Relaxed surfaces of Ag15Cd4O20 (R3c)

Miller indices refer to the conventional cell with roughly a = 8.4 Å, c = 51.5 Å. A slab's termination, or an adsorbate's site, needn't be the most stable one. Unless it was free, the lattice is the bulk crystal's, which may come from another functional.

A (0001) slab (30 Ag, 8 Cd and 40 O atoms), relaxed in r2SCAN with the first 32 atoms held:
78
Lattice="8.4 0 0 -4.2 7.2746 0 0 0 29.8071" pbc="T T F"
Cd 0 4.85 11.437
O 0 0 12.071
Ag 6.312 0.02 12.369
O 4.21 0.115 12.36
Ag 1.061 1.799 12.369
O 2.195 3.571 12.36
O 6.195 3.588 12.36
Ag 5.227 5.456 12.369
Cd 4.2 2.425 13.244
O 0 4.85 13.774
O 2.241 1.281 14.025
O 6.171 1.3 14.025
Ag -1.052 3.03 14.036
O 4.189 4.694 14.025
Ag 2.102 4.848 14.036
Ag -1.05 6.671 14.036
Ag 5.269 0.609 15.774
Ag 2.093 2.407 15.774
O 4.2 2.425 15.771
O -0.001 2.704 15.84
Ag 5.238 4.258 15.774
O -1.857 5.923 15.84
O 1.858 5.922 15.84
Cd 0 4.85 16.645
Ag 2.09 0.001 17.473
O 4.21 0.19 17.54
Ag -1.045 1.809 17.473
O 2.259 3.534 17.54
O 6.131 3.551 17.54
Ag 3.156 5.465 17.473
O 0 0 17.613
Cd 4.2 2.425 18.328
O 0 0 7.169
Ag -1.042 1.821 7.266
Ag 3.144 5.462 7.266
Ag -2.102 7.266 7.266
O 4.157 0.269 7.474
O 2.354 3.54 7.474
O 6.089 3.466 7.474
Cd 4.2 2.425 7.964
Ag 1.055 3.084 8.968
Ag -2.057 4.818 8.968
O 0 4.85 8.976
Ag 1.001 6.647 8.968
O 6.39 1.01 9.103
O 1.88 1.236 9.103
O 4.33 5.028 9.103
Cd 0 0 9.698
O 4.2 2.425 10.576
Ag 3.127 0.642 10.657
Ag 6.281 2.387 10.657
O -0.023 2.597 10.691
Ag 3.192 4.246 10.657
O -1.94 5.996 10.691
O 1.963 5.956 10.691
O 0 4.85 18.957
O 2.067 1.217 19.248
O 6.313 1.181 19.248
Ag 1.023 3.027 19.153
Ag -2.09 4.875 19.153
O 4.22 4.876 19.248
Ag 1.067 6.648 19.153
Cd 0 0 20.084
O 4.2 2.425 20.724
O -0.122 2.394 20.755
O 2.188 5.972 20.755
O -2.066 6.184 20.755
Ag 3.21 0.609 20.873
Ag 6.268 2.475 20.873
Ag 3.122 4.191 20.873
Cd 0 4.85 21.963
O 1.864 3.717 22.4
O -1.913 3.802 22.4
O 0.049 7.031 22.4
O 0 0 22.495
Ag 6.302 0.017 22.528
Ag 1.064 1.808 22.528
Ag 5.234 5.449 22.528

A (0001) slab (30 Ag, 8 Cd and 40 O atoms), relaxed in r2SCAN with the first 39 atoms held:
78
Lattice="8.4 0 0 -4.2 7.2746 0 0 0 30.7138" pbc="T T F"
Cd 0 4.85 11.542
O 0 0 12.072
Ag -1.05 1.821 12.334
O -1.959 3.705 12.323
O 1.971 3.725 12.323
Ag 3.148 5.455 12.334
O -0.011 7.119 12.323
Ag -2.098 7.273 12.334
O 1.858 1.072 14.138
O 6.543 1.074 14.138
Ag 1.069 3.034 14.072
Ag -2.107 4.832 14.072
O 0 4.85 14.069
O 4.199 5.129 14.138
Ag 1.038 6.683 14.072
Cd 0 0 14.942
Ag 3.156 0.615 15.771
Ag 6.29 2.425 15.771
O 0.01 2.614 15.838
Ag 3.155 4.234 15.771
O -1.941 5.959 15.838
O 1.931 5.976 15.838
O 4.2 2.425 15.911
Cd 0 4.85 16.626
O 0 0 17.287
Ag 1.052 1.827 17.488
Ag -3.144 5.45 17.488
Ag 2.092 7.272 17.488
O 4.19 0.121 17.572
O 2.21 3.585 17.572
O 6.2 3.569 17.572
Cd 4.2 2.425 18.307
O 0 4.85 18.94
O 2.005 1.146 19.23
O 6.405 1.163 19.23
Ag -1.027 3.031 19.239
Ag 2.088 4.87 19.239
O 4.19 4.965 19.23
Ag -1.061 6.648 19.239
O 0 0 7.269
Ag 6.296 0.002 7.319
Ag 1.053 1.821 7.319
Ag 5.25 5.452 7.319
O 4.24 0.264 7.498
O 2.309 3.471 7.498
O 6.051 3.54 7.498
Cd 4.2 2.425 8.046
Ag -1.056 3.086 8.985
O 0 4.85 9.027
Ag 2.055 4.817 8.985
Ag -1 6.646 8.985
O 2.063 1.043 9.159
O 6.465 1.265 9.159
O 4.072 4.966 9.159
Cd 0 0 9.701
O 4.2 2.425 10.548
Ag 5.252 0.649 10.727
Ag 2.136 2.402 10.727
O 0.042 2.532 10.653
Ag 5.212 4.224 10.727
O -2.028 5.973 10.653
O 1.987 6.045 10.653
Cd 0 0 20.246
O 4.2 2.425 20.595
O 0.081 2.316 20.843
O -2.235 6.046 20.843
O 2.154 6.187 20.843
Ag 5.231 0.611 20.871
Ag 2.114 2.439 20.871
Ag 5.255 4.224 20.871
Ag 2.117 0.02 22.647
Ag 7.325 1.824 22.647
Ag 3.159 5.431 22.647
O 0 0 22.658
O 4.188 0.321 22.662
O 2.384 3.487 22.662
O 6.027 3.466 22.662
Cd 4.2 2.425 23.157

A (10-11) slab (60 Ag, 16 Cd and 80 O atoms), relaxed in r2SCAN with the first 75 atoms held:
156
Lattice="8.4 0 0 -4.2 17.3133 0 0 0 29.4944" pbc="T T F"
Ag 6.288 5.625 11.404
O 4.2 5.333 11.465
O -2.005 14.285 11.49
O 1.995 14.283 11.474
Cd 4.2 3.041 11.789
Ag 1.05 7.362 11.788
Ag 3.148 16.02 11.791
O -0.001 0.538 11.861
O 4.2 0.51 12.147
Ag 2.093 0.515 12.165
O -1.858 9.253 12.277
O 1.857 9.253 12.275
Ag 7.355 2.281 12.518
Ag 5.244 10.935 12.501
Cd 0 15.321 12.501
O 4.21 12.787 12.737
O 2 4.157 12.925
O 6.41 4.155 12.909
O 0 12.522 12.897
Ag 2.108 12.721 12.871
Ag 3.173 5.883 13.224
Cd 0 10.201 13.226
Ag -3.139 14.542 13.244
O -1.959 16.254 13.525
O 1.971 16.252 13.506
O 0 7.358 13.628
Ag 6.298 7.618 13.593
O 4.211 7.629 13.747
Ag 5.269 0.766 13.945
Ag 3.162 9.421 13.933
Cd 0 5.045 13.955
O 4.21 2.573 14.113
Ag 2.09 2.534 14.309
O 0 2.672 14.29
O -2.259 11.271 14.403
O 2.269 11.269 14.386
Ag 5.252 4.318 14.662
Ag -1.056 12.976 14.676
O 0.01 14.769 14.912
Ag 2.112 14.791 15.005
O 2.205 6.135 15.075
O 6.205 6.138 15.091
O 4.2 14.499 15.067
Ag 1.052 7.872 15.393
Cd 4.2 12.207 15.391
Ag -1.05 16.529 15.389
O 0.001 9.704 15.463
O 4.2 9.676 15.749
Ag -2.093 9.681 15.766
O 2.343 1.106 15.877
O 6.058 1.106 15.878
Ag 7.356 2.788 16.102
Cd 4.2 7.173 16.103
Ag 1.045 11.447 16.12
O -0.01 4.64 16.339
O 4.2 4.375 16.499
Ag 2.092 4.574 16.473
O -2 13.323 16.527
O 1.99 13.321 16.51
Cd 4.2 2.053 16.827
Ag -1.061 6.395 16.845
Ag -3.173 15.049 16.825
O 2.229 8.104 17.107
O 6.159 8.107 17.126
O 0 16.524 17.229
Ag 2.102 16.784 17.194
O 4.189 16.795 17.348
Ag 1.038 1.274 17.534
Ag 3.131 9.932 17.546
Cd 0 14.211 17.556
O 4.19 11.739 17.714
Ag -2.09 11.7 17.911
O 0 11.838 17.892
O 1.931 3.122 17.988
O 6.459 3.124 18.004
O 1.837 10.273 7.443
Ag 3.158 11.848 7.605
O 4.236 13.62 7.939
O -0.034 13.426 8.034
Ag -2.077 13.64 7.985
O 6.446 5.151 8.124
Ag 5.078 6.732 8.312
O 3.909 8.43 8.264
Cd 0.028 11.168 8.296
Ag 3.18 15.427 8.281
Ag 1.917 8.562 8.485
O -0.118 8.663 8.592
O 1.869 0.058 8.833
O 2.406 17.288 8.801
Cd -0.227 6.144 8.943
Ag 5.054 10.048 8.851
Ag 3.175 1.682 8.966
O -2.104 11.703 9.095
O 4.26 3.455 9.258
Ag 6.292 3.521 9.316
O -0.064 3.346 9.402
Cd 0.016 1.052 9.528
Ag 3.11 5.213 9.459
O 2.097 12.308 9.497
O 1.75 6.834 9.564
Ag 0.971 13.991 9.702
O 6.347 7.207 10.074
Ag -2.084 15.778 10.066
O -0.013 15.773 10.135
O 4.313 15.474 10.161
Ag 5.269 0.227 10.33
Cd 4.235 13.117 10.28
Ag -1.026 8.902 10.414
O 0.036 10.629 10.681
O 4.156 10.823 10.738
O 6.149 2.055 10.765
Ag 2.104 10.683 10.793
O 2.174 2.182 10.92
Ag -1.118 12.373 11.01
Ag 0.986 3.816 11.131
O -0.033 5.581 11.394
Ag 3.204 13.498 18.196
Ag 5.323 4.911 18.323
Ag 2.095 6.617 18.523
O 4.168 6.674 18.465
O 2.18 15.195 18.539
O 0.059 6.397 18.587
O -2.131 15.323 18.667
Ag 5.214 8.399 18.917
Cd -0.005 4.122 19.047
Ag -1.079 17.063 19.006
O 4.204 1.557 19.089
O -0.096 1.617 19.24
Ag 6.295 1.511 19.301
O -2.246 10.137 19.278
Ag 3.203 3.33 19.622
O 2.492 10.485 19.757
Cd 4.184 16.274 19.776
O 2.17 5.056 19.884
Ag 1.102 12.094 19.852
Ag -2.105 13.774 20.018
O 4.255 13.803 19.957
O -0.065 13.874 19.965
O 6.243 5.646 20.219
Cd 4.411 11.265 20.391
Ag 1.008 15.629 20.37
Ag -0.875 7.266 20.452
O 2.301 17.228 20.545
O 1.829 0.018 20.571
O 4.292 8.538 20.728
Ag 2.276 8.741 20.833
Cd 4.143 6.139 21.042
O 0.283 8.885 21.017
Ag -0.878 10.573 20.988
Ag 1.051 1.87 21.071
O -2.203 12.159 21.228
Ag 6.292 3.677 21.318
O 4.255 3.862 21.268
O -0.019 3.686 21.353
Ag 1.015 5.48 21.718
O 2.323 7.055 21.911

A (10-14) slab (60 Ag, 16 Cd and 80 O atoms), relaxed in r2SCAN with the first 58 atoms held:
156
Lattice="8.4 0 0 0 19.6965 0 0 0 27.0459" pbc="T T F"
Ag 5.245 0.438 11.373
O 4.199 8.423 11.399
Ag 3.155 10.286 11.373
O 4.201 18.272 11.399
Cd 4.2 3.535 11.7
O 0 8.502 11.676
Ag 6.293 8.513 11.69
Cd 4.2 13.384 11.7
O 0 18.35 11.676
Ag 2.107 18.361 11.69
Ag 3.148 6.693 12.004
Ag 5.252 16.541 12.004
O 1.995 4.96 12.343
O 6.405 14.808 12.343
O 6.395 4.968 12.358
O 2.005 14.817 12.358
Ag 7.348 3.117 12.623
Ag 1.052 12.966 12.623
O 8.39 1.293 12.75
O 0.01 11.141 12.75
Ag 2.11 1.329 12.948
O 4.2 1.45 12.879
Cd 0 6.302 12.92
Ag 6.29 11.177 12.948
O 4.2 11.298 12.879
Cd 0 16.15 12.92
Ag 1.069 9.398 13.255
Ag 7.331 19.246 13.255
O 1.971 7.536 13.514
O 6.441 7.546 13.531
O 1.959 17.394 13.531
O 6.429 17.384 13.514
Ag 5.261 5.849 13.896
Ag 3.139 15.697 13.896
O 4.21 4.031 14.066
O 4.19 13.879 14.066
Ag 2.108 4.018 14.215
Ag 6.292 13.866 14.215
O 0 3.842 14.312
O 0 13.69 14.312
Ag 5.244 2.22 14.523
Ag 3.156 12.068 14.523
O 1.857 0.572 14.929
O 6.542 0.573 14.93
O 1.858 10.421 14.93
O 6.543 10.421 14.929
Ag 7.35 8.482 15.166
Ag 1.05 18.331 15.166
O 0.01 6.67 15.365
Ag 2.112 6.725 15.444
O 8.39 16.518 15.365
Ag 6.288 16.573 15.444
Cd 0 1.802 15.467
Cd 0 11.65 15.467
O 4.2 6.475 15.608
O 4.2 16.324 15.608
Ag 7.344 4.916 15.801
Ag 1.056 14.764 15.801
O 2.087 4.112 7.474
O 6.313 13.96 7.474
Ag 1.085 2.403 7.7
Ag 7.315 12.251 7.7
O 0.012 0.604 7.866
Ag 6.307 0.588 7.95
Ag 2.093 10.437 7.95
O 8.388 10.452 7.866
O 4.25 0.325 8.175
Ag 7.358 8.612 8.247
O 4.15 10.174 8.175
Ag 1.042 18.46 8.247
O 6.101 6.991 8.738
O 2.299 16.84 8.738
O 2.395 6.815 8.767
O 6.005 16.663 8.767
Ag 3.142 4.924 8.924
Ag 5.258 14.772 8.924
Cd 4.203 8.116 9.03
Cd 4.197 17.965 9.03
Ag 6.25 3.204 9.087
Ag 2.15 13.052 9.087
O 4.17 3.203 9.235
O 4.23 13.052 9.235
O 8.301 3.013 9.32
O 0.099 12.861 9.32
Ag 3.176 1.426 9.508
Ag 5.224 11.274 9.508
O 1.928 9.422 9.926
O 6.472 19.271 9.926
O 6.378 9.66 9.951
O 2.022 19.508 9.951
Ag 1.063 7.585 10.136
Ag 7.337 17.434 10.136
Cd 8.367 0.908 10.352
Ag 6.301 5.864 10.43
Cd 0.033 10.756 10.352
Ag 2.099 15.712 10.43
O 4.24 5.592 10.569
O 8.361 5.884 10.561
O 4.16 15.44 10.569
O 0.039 15.732 10.561
Ag 0.993 4.08 10.724
Ag 7.407 13.928 10.724
O 6.209 2.242 11.142
O 2.16 2.365 11.057
O 2.191 12.09 11.142
O 6.24 12.213 11.057
O 6.186 3.253 16.069
O 2.214 13.102 16.069
O 2.323 3.239 16.196
O 6.077 13.088 16.196
Ag 3.191 1.327 16.359
Ag 5.209 11.175 16.359
O 4.266 9.378 16.656
O 4.134 19.227 16.656
Cd 4.263 4.421 16.839
Ag 2.197 9.357 16.792
Cd 4.137 14.269 16.839
Ag 6.203 19.205 16.792
Ag 5.279 7.611 16.936
O 0.104 9.128 16.931
Ag 3.121 17.459 16.936
O 8.296 18.976 16.931
O 1.922 5.874 17.348
O 6.266 5.878 17.261
O 2.134 15.726 17.261
O 6.478 15.722 17.348
Ag 1.06 4.026 17.689
Ag 7.34 13.874 17.689
O 0.147 2.102 17.778
O 8.253 11.95 17.778
O 4.375 2.078 17.907
O 4.025 11.926 17.907
Ag 6.449 2.11 18.034
Cd 8.31 7.026 18.019
Ag 1.951 11.958 18.034
Cd 0.09 16.874 18.019
Ag 1.067 0.325 18.275
Ag 7.333 10.173 18.275
O 6.405 8.39 18.515
O 1.995 18.239 18.515
O 2.573 8.648 18.772
O 5.827 18.496 18.772
Ag 3.316 6.692 18.966
Ag 5.084 16.54 18.966
O 4.173 4.773 19.144
O 8.325 5.035 19.055
Cd 4.38 9.755 19.086
O 4.227 14.621 19.144
O 0.075 14.884 19.055
Cd 4.02 19.603 19.086
Ag 6.283 4.742 19.215
Ag 2.117 14.59 19.215
Ag 3.108 3.001 19.495
Ag 5.292 12.849 19.495
O 2.323 1.078 19.679
O 6.077 10.926 19.679

A (01-12) slab (60 Ag, 16 Cd and 80 O atoms), relaxed in r2SCAN with the first 68 atoms held:
156
Lattice="8.4 0 0 0 17.8155 0 0 0 28.6551" pbc="T T F"
O 1.931 1.513 11.411
O 6.459 1.508 11.428
O 2.269 10.421 11.411
O 6.141 10.416 11.428
Ag 7.339 4.969 11.69
Ag 5.261 13.877 11.69
O 0.001 8.554 11.763
O 4.199 17.462 11.763
O 4.2 8.413 12.014
Ag 6.307 8.41 12.032
O 0 17.32 12.014
Ag 6.293 17.318 12.032
Ag 5.256 2.958 12.367
Ag 7.344 11.866 12.367
O 2.229 6.427 12.621
O 6.159 6.421 12.639
O 1.971 15.334 12.621
O 6.441 15.329 12.639
Cd 0 1.965 12.71
Cd 4.2 10.873 12.71
Ag 3.155 0.975 13.069
Ag 1.045 9.883 13.069
O 0 4.192 13.34
O 4.19 4.502 13.307
O 4.2 13.1 13.34
O 0.01 13.41 13.307
Ag 2.088 4.485 13.402
Ag 2.112 13.392 13.402
Ag 3.131 7.921 13.761
Ag 1.069 16.829 13.761
O 2.21 2.531 14.184
O 6.2 2.527 14.2
O 1.99 11.439 14.184
O 6.4 11.435 14.2
Ag 5.25 5.918 14.455
Ag 7.35 14.826 14.455
O 0.01 0.598 14.646
O 4.19 9.506 14.646
Ag 6.29 0.483 14.81
O 4.2 0.617 14.848
Ag 6.31 9.391 14.81
O 0 9.524 14.848
Ag 7.373 3.984 15.17
Ag 5.227 12.892 15.17
Cd 4.2 2.922 15.5
Cd 0 11.83 15.5
O 2.342 7.45 15.667
O 6.057 7.45 15.666
O 1.858 16.358 15.667
O 6.543 16.358 15.666
Ag 1.052 1.972 15.853
Ag 3.148 10.879 15.853
O 4.2 5.17 16.136
O 0 14.078 16.136
Ag 2.098 5.422 16.209
Ag 2.102 14.33 16.209
O 0.011 5.37 16.355
O 4.189 14.278 16.355
Ag 1.044 8.898 16.552
Ag 3.156 17.805 16.552
Cd 4.2 7.933 16.918
Cd 0 16.84 16.918
O 2.005 3.462 16.982
O 6.405 3.467 16.966
O 2.195 12.37 16.982
O 6.195 12.375 16.966
Ag 7.362 6.934 17.25
Ag 5.238 15.842 17.25
O 1.735 4.537 7.359
O 2.465 13.445 7.359
O 3.799 2.534 7.858
Ag 1.804 2.612 7.945
O 0.401 11.441 7.858
Ag 2.396 11.519 7.945
O 8.178 2.737 7.982
O 4.422 11.644 7.982
Ag 3.044 5.906 8.206
Ag 1.156 14.814 8.206
O 1.937 0.671 8.572
Cd 8.368 4.963 8.615
O 2.263 9.579 8.572
Cd 4.232 13.871 8.615
Ag 5.001 3.935 8.737
Ag 7.599 12.843 8.737
O 6.257 0.413 8.789
O 6.343 9.321 8.789
Cd 4.096 0.59 8.896
Cd 0.104 9.497 8.896
O 8.265 7.212 9.226
O 4.335 16.12 9.226
Ag 6.213 7.352 9.26
Ag 6.387 16.26 9.26
O 4.175 7.275 9.387
O 0.025 16.183 9.387
Ag 7.301 1.971 9.619
Ag 5.299 10.879 9.619
O 6.295 5.345 9.664
O 6.305 14.253 9.664
O 1.983 5.428 10.116
O 2.217 14.336 10.116
Ag 0.989 0.044 10.257
Ag 3.211 8.952 10.257
O 8.346 3.433 10.624
O 4.254 12.341 10.624
Ag 2.059 3.453 10.713
O 4.147 3.59 10.75
Ag 2.141 12.36 10.713
O 0.053 12.498 10.75
Ag 0.962 6.93 11.031
Ag 3.238 15.838 11.031
Cd 4.166 5.906 11.299
Cd 0.034 14.813 11.299
O 8.352 1.313 17.469
Ag 6.288 1.489 17.49
O 4.193 1.622 17.498
O 4.248 10.221 17.469
Ag 6.312 10.396 17.49
O 0.007 10.53 17.498
Ag 5.19 4.894 18.019
Ag 7.41 13.802 18.019
O 6.407 8.477 18.166
O 6.193 17.385 18.166
Cd 8.342 3.949 18.382
Cd 4.258 12.857 18.382
O 1.891 8.485 18.594
O 2.309 17.392 18.594
Ag 3.137 2.997 18.673
Ag 1.063 11.904 18.673
O 4.101 6.611 18.834
O 0.099 15.519 18.834
O 0.006 6.544 19.095
Ag 2.057 6.492 19.051
Ag 2.143 15.4 19.051
O 4.194 15.452 19.095
Ag 1.022 0.956 19.528
O 1.955 4.507 19.543
Ag 3.178 9.864 19.528
O 2.245 13.414 19.543
Cd 4.31 0.026 19.612
Cd 8.29 8.934 19.612
O 6.32 4.242 19.691
O 6.28 13.149 19.691
Ag 5.185 7.974 20.059
Ag 7.415 16.881 20.059
O 4.136 2.202 20.285
O 8.187 2.435 20.314
O 0.064 11.11 20.285
O 4.413 11.342 20.314
Ag 6.162 2.31 20.362
Ag 6.438 11.217 20.362
Ag 7.012 5.987 20.746
Ag 5.588 14.894 20.746
O 6.058 0.357 20.971
O 6.542 9.265 20.971
Ag 0.79 4.054 21.339
Ag 3.41 12.962 21.339
